Relaxed structures: amorphous Si66Al34 oxynitride with 60% N

A learned potential made each cell by melting and quenching, and DFT then relaxed it at 0 K.

A cell of the glass, with its volume free (Al14N36O23Si28), relaxed in r2SCAN+rVV10:
101
Lattice="10.4779 0 0 0 10.4779 0 0 0 10.4779" pbc="T T T"
O 10.299 6.801 0.102
O 9.26 4.25 0.161
Si 8.399 2.94 0.351
N 9.66 9.481 0.38
Si 1.654 2.978 0.541
N 3.228 3.573 0.724
Al 0.865 10.18 0.783
N 5.358 2.109 1.102
O 0.959 4.497 1.135
Si 7.232 6.898 1.102
Al 2.737 5.436 1.213
Si 5.424 9.225 1.23
O 5.809 7.628 1.279
N 1.227 1.537 1.379
O 3.041 7.337 1.373
N 6.899 10.191 1.439
Si 8.511 9.517 1.592
O 7.262 5.443 1.822
N 8.007 2.375 1.92
Si 6.623 1.366 2.008
Si 4.272 3.059 1.953
O 8.254 7.84 2.029
O 1.656 9.385 2.127
Si 2.947 8.54 2.567
N 4.405 9.417 2.561
N 4.942 4.477 2.681
Al 0.558 5.018 2.839
Si 1.471 2.031 2.992
O 2.3 5.29 2.992
O 9.278 9.777 3.012
N 3.166 2.544 3.194
Si 6.455 5.021 3.2
N 0.197 3.304 3.455
O 10.208 6.434 3.541
N 5.977 1.304 3.576
Al 8.762 2.727 3.562
Al 9.378 8.1 3.564
Al 3.594 4.511 3.901
O 2.701 7.851 4.021
Al 5.279 10.099 4.005
N 7.135 3.671 4.292
N 6.864 6.156 4.448
N 1.566 1.444 4.639
Si 3.282 1.715 4.77
Si 6.091 2.335 4.902
N 9.332 1.96 5.133
Si 0.406 2.603 5.111
N 6.476 9.289 5.086
N 3.957 0.234 5.169
N 4.021 5.672 5.227
N 4.434 2.986 5.384
Al 10.177 6.407 5.423
Si 2.925 6.994 5.374
N 9.12 7.949 5.427
Si 7.415 4.931 5.499
Al 7.204 7.686 5.463
N 9.061 4.953 5.914
N 1.476 6.297 5.95
O 1.267 3.588 6.081
N 6.821 1.575 6.248
Si 4.445 4.456 6.325
O 3.792 8.124 6.368
Si 6.76 10.277 6.454
Si 8.556 1.513 6.556
Si 3.856 9.856 6.59
O 6.148 4.494 6.745
Si 9.591 8.978 6.844
N 0.708 9.373 6.763
Si 1.617 4.941 7.011
N 8.432 10.307 6.971
N 6.823 7.262 7.251
Si 9.397 4.428 7.538
N 5.421 9.811 7.514
N 3.271 4.679 7.558
N 9.338 2.648 7.687
Al 5.223 7.93 7.651
N 3.002 10.349 7.934
N 0.371 5.034 8.125
Si 1.412 9.882 8.15
N 9.349 7.982 8.309
N 8.221 5.244 8.418
Si 8.002 6.934 8.445
Al 6.685 4.429 8.595
O 0.577 0.644 8.844
Al 4.502 0.165 8.944
O 4.214 7.112 8.872
O 4.765 1.859 8.988
Si 10.237 1.991 8.996
Si 3.741 5.421 9.027
N 5.136 4.568 9.521
O 0.984 2.983 9.551
N 1.414 8.879 9.656
O 7.023 3.043 9.796
Si 10.212 8.224 9.818
N 2.378 5.838 9.921
Al 0.249 5.209 9.986
O 7.49 7.108 10.019
Al 2.786 7.659 10.041
Si 5.288 2.912 10.058
O 9.189 1.683 10.174
O 4.597 9.54 10.323

A cell of the glass, with its volume free (Al14N34O24Si27), relaxed in r2SCAN+rVV10:
99
Lattice="10.3744 0 0 0 10.3744 0 0 0 10.3744" pbc="T T T"
N 3.938 3.141 0.174
Al 1.184 8.986 0.153
O 0.666 7.395 0.474
Al 2.064 3.235 0.62
N 8.764 9.061 0.655
N 0.954 4.735 0.894
Al 8.04 7.375 0.933
Si 4.929 6.541 1.049
Si 5.739 9.325 1.137
Al 7.451 4.391 1.323
O 6.152 7.683 1.448
O 1.132 1.936 1.533
Al 9.678 1.852 1.468
N 5.624 5.071 1.478
Si 4.637 3.704 1.59
O 1.795 9.482 1.816
N 6.74 0.066 1.938
N 8.923 3.359 1.861
Si 9.998 4.634 1.942
N 8.592 5.883 1.889
N 3.533 6.902 2.096
N 4.355 9.552 2.124
Si 8.33 9.883 2.098
O 5.614 2.623 2.409
O 9.545 0.488 2.558
N 3.225 4.017 2.62
Si 3.07 8.54 2.596
Al 1.689 0.74 2.693
Al 5.17 0.79 2.778
O 3.334 1.467 3.008
O 8.355 8.525 3.059
Si 3.291 5.61 3.187
N 10.214 5.008 3.617
Si 8.519 5.394 3.595
O 7.282 4.369 3.686
Si 3.246 2.823 4.055
Al 6.245 3.067 4.179
N 2.3 8.284 4.156
O 5.854 1.164 4.394
O 1.273 0.365 4.492
Si 8.528 8.154 4.604
N 1.614 2.949 4.685
O 4.585 3.575 4.724
O 8.192 6.525 4.73
N 3.352 5.859 4.798
Si 0.33 4.126 4.998
Si 1.108 9.13 5.069
O 4.603 8.442 5.297
O 9.4 3.231 5.369
Si 3.296 7.447 5.445
N 9.885 8.733 5.408
Si 1.91 1.514 5.646
N 3.584 1.516 5.583
O 8.642 0.812 5.729
N 7.324 8.572 5.709
Si 5.251 1.351 5.936
O 5.798 5.375 5.917
N 6.734 2.743 6.06
O 0.493 5.289 6.119
Si 8.456 2.296 6.292
Al 4.111 4.699 6.272
Al 7.018 6.636 6.389
Si 5.758 8.863 6.363
O 1.876 9.17 6.495
Al 8.592 9.701 6.561
N 5.635 0.067 7.023
Si 6.492 4.246 6.998
N 3.074 6.852 7.072
N 2.629 3.958 7.173
N 1.344 1.332 7.262
Al 1.737 5.494 7.266
N 7.803 5.27 7.359
N 5.855 7.654 7.503
N 8.889 2.454 7.91
N 5.157 3.954 7.939
Si 2.386 2.573 8.002
Al 1.697 9.934 8.009
N 8.055 9.918 8.316
O 3.698 1.708 8.465
Si 6.409 0.094 8.626
Al 10.362 1.689 8.726
Si 3.191 7.206 8.751
Si 8.157 5.428 8.999
Si 4.868 2.736 9.092
O 1.938 6.057 9.056
Si 6.017 7.639 9.144
N 6.317 1.721 9.222
O 9.8 5.707 9.17
O 2.52 8.713 9.162
Si 7.905 2.473 9.327
N 0.364 10.092 9.263
O 1.378 2.713 9.351
N 7.405 6.808 9.684
Si 9.037 10.06 9.695
N 4.519 6.905 9.792
N 5.821 9.297 9.774
N 7.663 4.048 9.887
N 9.02 1.391 10.186
Si 0.683 5.959 10.154

A cell of the glass, with its volume free (Al14N34O22Si26), relaxed in r2SCAN+rVV10:
96
Lattice="10.3009 0 0 0 10.3009 0 0 0 10.3009" pbc="T T T"
Al 7.226 5.157 0.229
O 3.169 7.05 0.17
Si 7.103 8.424 0.158
O 5.48 8.114 0.391
Si 1.795 6.121 0.541
N 8.663 4.078 0.653
N 0.837 0.207 0.797
Si 2.502 0.371 0.887
Si 3.428 3.475 1.261
Al 4.603 6.738 1.263
N 0.618 7.161 1.326
Al 0.682 1.912 1.417
N 5.837 5.406 1.411
N 3.322 9.333 1.423
O 7.885 8.999 1.494
N 2.64 5.024 1.697
N 2.688 1.937 1.766
Si 8.865 3.849 2.323
O 4.68 3.29 2.523
N 9.882 2.509 2.749
Si 0.023 6.612 2.768
Si 5.88 4.57 2.873
O 9.419 5.298 2.876
Si 3.395 9.019 3.026
N 3.959 7.241 3.065
Si 7.96 8.658 3.09
N 7.362 3.764 3.201
Al 3.884 1.747 3.264
O 6.704 7.674 3.301
Si 2.683 5.82 3.386
O 9.422 7.902 3.452
N 4.465 10.285 3.688
N 1.277 6.605 3.884
N 1.968 9.396 3.881
O 7.903 9.869 4.095
Si 5.405 7.187 4.152
N 5.612 5.506 4.349
Si 9.992 2.205 4.443
N 3.068 4.615 4.49
Al 0.741 8.236 4.538
N 2.739 1.988 4.655
Si 2.056 0.458 4.885
O 8.351 2.047 4.942
Si 7.409 3.48 4.881
N 0.372 0.796 5.182
O 5.888 2.924 5.233
N 0.401 3.546 5.172
Si 2.101 3.449 5.273
Si 4.753 9.9 5.326
Al 7.573 0.466 5.501
N 5.06 8.23 5.465
Al 4.461 4.905 5.656
N 8.106 4.378 6.12
O 3.139 10.175 6.107
N 5.859 0.567 6.166
N 0.22 8.664 6.226
Al 9.967 4.563 6.473
O 3.53 6.273 6.575
Si 10.204 10.279 6.617
Si 5.501 2.203 6.739
O 8.595 0.231 6.934
N 2.365 3.793 6.968
N 0.684 6.047 7.012
O 4.968 3.981 7.146
Al 4.546 7.641 7.142
O 8.564 6.985 7.335
Si 2.231 5.485 7.362
Si 10.149 7.51 7.416
O 7.007 2.311 7.636
Si 7.838 3.779 7.693
N 4.15 1.849 7.794
Al 2.938 0.24 7.889
N 0.897 0.652 7.963
O 5.949 7.146 7.977
N 9.524 3.472 8.174
Si 3.627 3.648 8.244
O 3.668 8.762 8.203
Si 7.372 6.55 8.346
Al 7.449 0.724 8.736
N 7.181 4.896 8.709
Si 0.048 2.001 8.762
O 3.059 5.185 8.765
N 0.027 8.268 8.928
O 7.301 9.361 9.194
O 9.109 1.008 9.35
Si 4.576 1.622 9.49
Al 0.083 9.917 9.587
N 3.385 0.411 9.712
O 6.099 1.267 9.786
N 0.567 5.541 9.768
Si 10.013 4.126 9.865
N 4.013 3.19 9.96
Al 3.85 8.786 10.028
N 0.73 2.792 10.099
N 7.886 6.935 10.05
Al 9.81 7.05 10.159

A cell of the glass, with its volume free (Al14N34O24Si27), relaxed in r2SCAN+rVV10:
99
Lattice="10.328 0 0 0 10.328 0 0 0 10.328" pbc="T T T"
N 6.18 0.512 0.171
Si 8.815 3.109 0.168
Si 1.753 7.051 0.228
O 4.473 2.841 0.271
Si 1.005 1.266 0.402
Al 9.48 5.84 0.521
N 2.029 5.373 0.587
Si 5.428 9.303 0.649
N 9.716 1.754 0.667
N 3.769 10.003 0.658
N 7.729 6.778 0.845
O 8.88 9.528 0.856
O 8.377 4.015 1.432
N 4.604 5.565 1.471
Si 4.622 3.82 1.589
O 2.265 7.765 1.612
Si 9.1 0.493 1.733
N 2.022 1.589 1.715
Al 5.93 6.767 1.683
Al 6.109 1.429 1.908
Si 2.933 5.408 2.026
Si 3.205 0.42 2.101
N 5.853 8.596 2.116
O 6.035 3.226 2.243
N 9.778 6.04 2.357
Si 8.348 6.941 2.514
N 7.697 0.874 2.637
N 3.272 3.842 2.628
O 10.29 0.352 2.768
Al 7.457 4.106 2.928
N 4.594 0.995 2.964
Al 1.917 2.811 3.174
N 6.993 5.97 3.234
O 2.46 9.791 3.216
N 2.025 6.049 3.434
Al 2.09 8.057 3.362
N 8.411 8.341 3.458
Al 6.856 9.339 3.539
Si 0.325 5.502 3.7
N 0.486 3.796 3.963
Al 0.98 0.257 4.139
Si 8.057 1.344 4.287
N 8.066 3.088 4.357
O 2.382 1.592 4.497
O 0.668 8.807 4.461
Si 4.08 1.23 4.586
O 4.768 5.623 4.7
Si 6.199 6.406 4.707
Si 9.533 8.13 4.698
Si 3.164 6.047 4.784
O 5.812 8.072 4.825
O 7.078 0.217 4.917
N 3.151 7.722 4.882
Si 9.67 3.093 5.008
N 9.798 6.391 4.956
N 9.72 1.272 5.095
O 4.82 2.467 5.374
Si 4.36 8.585 5.547
N 4.321 10.273 5.707
O 2.512 5.093 5.863
N 7.04 6.108 6.171
N 8.821 8.32 6.248
Si 8.729 6.571 6.315
N 9.789 3.199 6.801
Si 9.835 1.412 6.873
Si 5.065 2.717 6.959
O 1.055 1 7.113
O 6.036 3.94 7.216
O 4.389 8.44 7.257
Al 3.045 4.82 7.444
Si 4.941 10.236 7.367
O 3.481 3.033 7.534
Si 6.121 5.51 7.544
Si 8.081 9.297 7.458
O 6.449 9.533 7.459
O 9.405 5.813 7.553
N 8.65 0.586 7.75
N 5.601 1.47 7.939
Si 10.1 4.438 7.944
N 4.471 5.909 7.949
Al 2.346 1.631 8.02
O 1.45 4.666 8.202
N 3.529 0.266 8.524
Si 4.298 7.446 8.665
O 7 5.961 8.819
Al 7.234 1.167 8.879
N 8.315 8.427 8.879
N 2.797 7.852 9.346
O 1.656 2.355 9.538
O 7.597 2.715 9.55
Si 7.239 7.392 9.624
Al 4.662 1.32 9.743
N 9.84 4.247 9.678
Si 2.672 9.539 9.684
N 5.561 7.992 9.774
Al 1.38 4.087 9.905
Al 9.842 8.841 9.919
N 1.082 10.055 9.966
N 0.169 7.178 10.11

A cell of the glass, with its volume free (Al14N36O23Si28), relaxed in r2SCAN+rVV10:
101
Lattice="10.3262 0 0 0 10.3262 0 0 0 10.3262" pbc="T T T"
O 5.891 5.905 0.049
Al 3.83 2.469 0.235
O 5.61 2.773 0.38
Al 9.924 1.699 0.469
N 3.156 6.671 0.501
O 1.358 1.257 0.72
N 7.714 7.84 0.663
N 8.066 1.623 0.752
Al 9.354 8.719 0.94
N 2.463 9.467 0.999
N 0.4 7.437 1.153
Al 4.063 8.695 1.236
N 1.617 4.272 1.292
Al 5.899 4.356 1.293
Si 2.95 5.344 1.657
Si 2.335 0.553 1.902
O 3.407 1.818 1.899
N 4.229 4.34 1.933
O 5.238 7.567 1.931
Si 6.845 7.678 2.133
O 4.805 10.101 2.103
Si 8.086 2.423 2.232
N 7.463 4.005 2.201
O 9.054 9.646 2.412
N 9.862 2.499 2.486
Si 0.631 3.924 2.642
Si 0.7 6.796 2.711
N 10.02 5.367 2.94
O 2.238 6.184 2.876
Al 3.602 3.056 3.143
Si 8.314 5.107 3.19
N 7.421 6.513 3.177
N 7.261 1.394 3.398
N 1.735 0.248 3.468
N 6.778 8.912 3.544
Si 5.103 9.526 3.543
Si 8.043 10.164 3.516
Al 0.602 1.636 3.799
N 1.78 3.184 3.8
O 0.816 7.99 3.834
N 3.744 8.584 4.081
O 4.535 5.6 4.283
Si 1.932 9.099 4.374
N 4.882 2.815 4.469
Si 6.13 1.748 4.67
Al 7.125 7.354 4.75
O 8.293 4.553 4.762
Si 4.07 7.039 4.789
O 8.974 0.12 4.864
O 5.337 0.209 4.878
O 10.268 2.181 5.434
Al 4.541 4.297 5.439
O 0.451 4.935 5.53
O 2.641 6.865 5.488
Al 1.63 3.117 5.697
N 8.475 6.965 5.905
N 5.462 7.396 5.856
Si 8.955 1.366 5.953
Si 9.158 5.352 5.954
N 1.7 9.354 6.04
N 7.178 1.878 6.145
Si 1.744 5.74 6.194
O 2.451 1.698 6.319
Al 5.288 9.248 6.305
N 2.808 4.409 6.413
N 7.046 9.361 6.82
N 5.612 4.61 6.92
Si 2.447 0.242 6.999
Al 7.161 3.603 7.158
O 0.919 6.595 7.223
Si 8.128 8.02 7.237
N 8.815 4.45 7.304
Si 5.687 6.33 7.309
Al 0.981 8.284 7.423
N 4.071 9.968 7.443
Si 7.267 0.557 7.519
N 8.953 0.956 7.6
N 9.542 8.637 7.881
Al 3.732 4.532 8.034
N 4.243 6.339 8.239
N 7.015 7.017 8.226
N 1.345 0.187 8.354
Si 9.935 10.184 8.435
N 6.329 0.659 8.938
N 7.445 3.149 8.894
Si 8.899 4.066 8.979
Si 4.764 10.201 8.974
O 1.625 8.243 9.206
N 2.971 3.603 9.391
O 1.117 5.611 9.44
N 10.233 3.208 9.657
O 3.868 0.862 9.824
Si 7.422 6.593 9.847
Si 4.501 6.86 9.781
O 4.768 8.594 9.828
Si 6.891 1.999 9.948
Si 1.382 4.051 9.931
O 8.542 5.436 9.892
Si 1.471 9.95 10.018
Si 1.473 6.973 10.242
N 9.992 10.085 10.155

A cell of the glass, with its volume free (Al14N36O23Si28), relaxed in r2SCAN+rVV10:
101
Lattice="10.4166 0 0 0 10.4166 0 0 0 10.4166" pbc="T T T"
N 6.728 0.482 0.057
Al 5.091 1.544 0.111
Si 0.231 3.835 0.133
N 1.834 4.474 0.05
N 2.032 9.551 0.138
N 8.114 6.644 0.231
O 0.285 2.195 0.375
Si 6.352 6.501 0.472
Si 3.432 8.581 0.517
Al 3.382 3.548 0.583
O 9.698 8.858 0.679
N 3.26 1.558 0.856
N 2.884 6.983 0.858
Al 6.076 9.375 0.863
Al 7.618 1.895 1.168
N 9.675 4.534 1.319
Si 0.752 9.279 1.279
N 6.676 4.913 1.412
Si 8.347 5.558 1.519
N 5.931 7.684 1.54
O 0.465 0.3 1.952
N 6.052 2.298 2.022
O 3.814 9.345 1.982
N 3.973 4.125 2.278
O 8.649 1.538 2.441
Al 3.169 0.574 2.54
Si 5.66 3.924 2.527
Si 2.301 6.917 2.547
N 1.042 8.069 2.455
N 6.135 9.989 2.794
N 8.744 6.38 3.026
Al 5.054 8.289 3.021
Si 9.781 0.648 3.109
Al 10.238 4.83 3.051
N 1.585 5.416 3.156
Si 5.768 1.16 3.311
Al 9.895 7.913 3.314
Si 2.79 4.211 3.558
N 3.655 7.233 3.609
N 9.091 9.549 3.632
O 4.257 1.406 3.661
O 2.135 0.162 3.834
O 1.914 2.854 3.879
O 9.137 3.829 3.975
Al 7.354 9.656 4.114
N 6.159 3.935 4.246
N 10.301 1.156 4.642
Si 8.084 6.818 4.638
Si 1.567 1.415 4.693
O 6.664 1.031 4.844
Si 7.806 4.006 4.812
N 6.783 8.007 4.822
N 3.576 4.792 5.001
Si 3.377 6.537 5.121
N 9.643 7.409 5.131
Al 9.753 9.931 5.41
O 7.851 5.478 5.52
Si 5.003 4.131 5.637
Si 0.338 6.503 5.948
N 1.887 7.056 5.863
O 2.176 1.322 6.18
O 7.875 3.007 6.171
Si 6.585 1.888 6.332
O 4.193 7.137 6.423
Si 6.806 8.586 6.536
N 8.152 9.633 6.487
N 5.063 2.636 6.553
N 0.086 5.103 6.773
O 5.561 5.127 6.774
N 0.281 9.636 6.914
O 5.568 9.443 7.186
Al 1.825 10.414 7.23
Si 2.79 7.428 7.32
Al 9.097 4.224 7.549
O 6.99 7.282 7.454
O 6.815 1.263 7.785
O 2.814 3.396 7.842
N 2.942 9.062 7.755
Si 9.303 9.637 7.805
Si 6.372 5.89 7.938
Al 1.512 4.539 7.952
Si 4.167 2.592 8.103
O 7.606 4.797 8.259
Si 4.422 9.629 8.338
N 2.347 6.235 8.451
O 9.082 8.292 8.695
N 9.178 0.66 8.835
N 4.004 0.896 8.774
O 1.418 1.05 8.828
N 10.324 3.482 8.761
Si 7.612 1.274 9.2
Si 10.385 1.789 9.23
N 5.701 5.873 9.478
N 4.852 3.192 9.667
Al 6.53 4.119 9.812
Si 2.612 0.653 9.95
N 4.719 9.03 9.921
N 7.774 2.765 9.985
Si 1.926 6.179 10.087
O 0.336 6.684 10.108
Si 9.401 7.588 10.104
